Relaxed structures: Y3Si5 on Si(001), with segregated La

The contact is strained to fit the semiconductor's face, in one or more orientations, and the learned potential PET-MAD chose the terminations. DFT then relaxed each cell, with the semiconductor's middle held.

A periodic cell with two interfaces (La2Si96Y15), relaxed in r2SCAN:
113
Lattice="7.6929 0 0 0 7.6929 0 0.7209 0.8486 38.8849" pbc="T T T"
Si 3.846 1.923 0.68
Si 7.693 1.923 0.68
Si 3.846 5.77 0.68
Si 7.693 5.77 0.68
Si 1.923 1.923 2.04
Si 5.77 1.923 2.04
Si 1.923 5.77 2.04
Si 5.77 5.77 2.04
Si 1.923 3.846 3.4
Si 5.77 3.846 3.4
Si 1.923 7.693 3.4
Si 5.77 7.693 3.4
Si 3.846 3.846 4.76
Si 7.693 3.846 4.76
Si 3.846 7.693 4.76
Si 7.693 7.693 4.76
Si 3.838 1.944 6.12
Si 7.693 1.942 6.121
Si 3.841 5.747 6.131
Si 7.692 5.748 6.13
Si 1.919 1.966 7.49
Si 5.763 1.959 7.471
Si 1.919 5.725 7.505
Si 5.767 5.712 7.492
Si 5.751 7.691 8.733
Si 1.919 7.7 8.764
Si 5.765 3.82 8.945
Si 1.922 3.836 8.966
Si 3.849 7.691 10.08
Si 7.665 7.706 10.054
Si 3.854 3.806 10.364
Si 7.678 3.822 10.365
Si 7.63 5.898 11.537
Si 3.838 1.772 11.625
Si 7.676 1.776 11.617
Si 3.899 5.866 11.554
Si 1.916 6.465 12.674
Si 1.9 1.214 12.89
Si 5.776 1.169 12.912
Si 5.768 6.438 12.913
Si 4.026 3.065 14.748
Si 1.408 5.492 14.778
La 3.676 7.67 15.094
Si 6.039 2.029 15.24
Y 6.235 4.992 15.433
Y 1.196 2.631 15.534
Si 0.407 7.37 15.812
Si 3.318 4.806 16.011
Si 1.776 0.565 17.492
Si 6.809 3.429 17.715
Si 4.744 5.589 17.805
Y 3.956 2.705 17.893
Y 1.464 5.354 18.145
Y 6.514 8.049 18.097
Si 1.017 2.463 18.563
Si 3.678 7.526 18.562
Si 6.908 5.772 19.907
Si 4.373 1.224 20.45
Si 2.399 3.212 20.407
Y 1.529 8.054 20.567
Y 6.829 2.945 20.735
Y 4.095 5.668 20.783
Si 1.185 5.141 21.133
Si 6.327 7.732 21.139
Si 4.533 3.372 22.488
Si 7.684 0.808 23.02
Si 1.991 6.487 23.013
Y 6.83 5.654 23.15
Y 1.743 3.237 23.343
Y 4.452 0.552 23.416
Si 6.474 2.725 23.7
Si 3.938 5.336 23.77
Si 2.252 1.012 25.217
Si 7.398 3.976 25.486
Si 5.281 6.211 25.574
Y 4.442 3.34 25.739
Y 1.959 5.939 25.934
Y 7.147 0.939 25.978
Si 1.615 3.038 26.473
Si 4.095 8.112 26.719
Si 4.129 5.922 27.811
Y 6.782 4.366 28.218
Si 1.121 1.86 28.448
Si 4.642 2.191 28.398
Si 8.078 7.122 28.6
Si 6.68 1.488 29.33
Si 2.45 6.551 29.779
Si 2.804 2.561 29.955
La 5.37 6.768 30.421
Si 2.581 4.622 31.235
Si 2.618 0.711 31.363
Si 6.511 4.083 31.38
Si 6.516 1.696 31.67
Si 0.715 4.658 32.721
Si 4.529 4.654 32.699
Si 0.743 0.87 32.776
Si 4.512 0.882 32.786
Si 0.721 2.772 34.125
Si 4.567 2.772 34.125
Si 0.721 6.618 34.125
Si 4.567 6.618 34.125
Si 2.644 2.772 35.485
Si 6.491 2.772 35.485
Si 2.644 6.618 35.485
Si 6.491 6.618 35.485
Si 2.644 0.849 36.845
Si 6.491 0.849 36.845
Si 2.644 4.695 36.845
Si 6.491 4.695 36.845
Si 0.721 0.849 38.205
Si 4.567 0.849 38.205
Si 0.721 4.695 38.205
Si 4.567 4.695 38.205
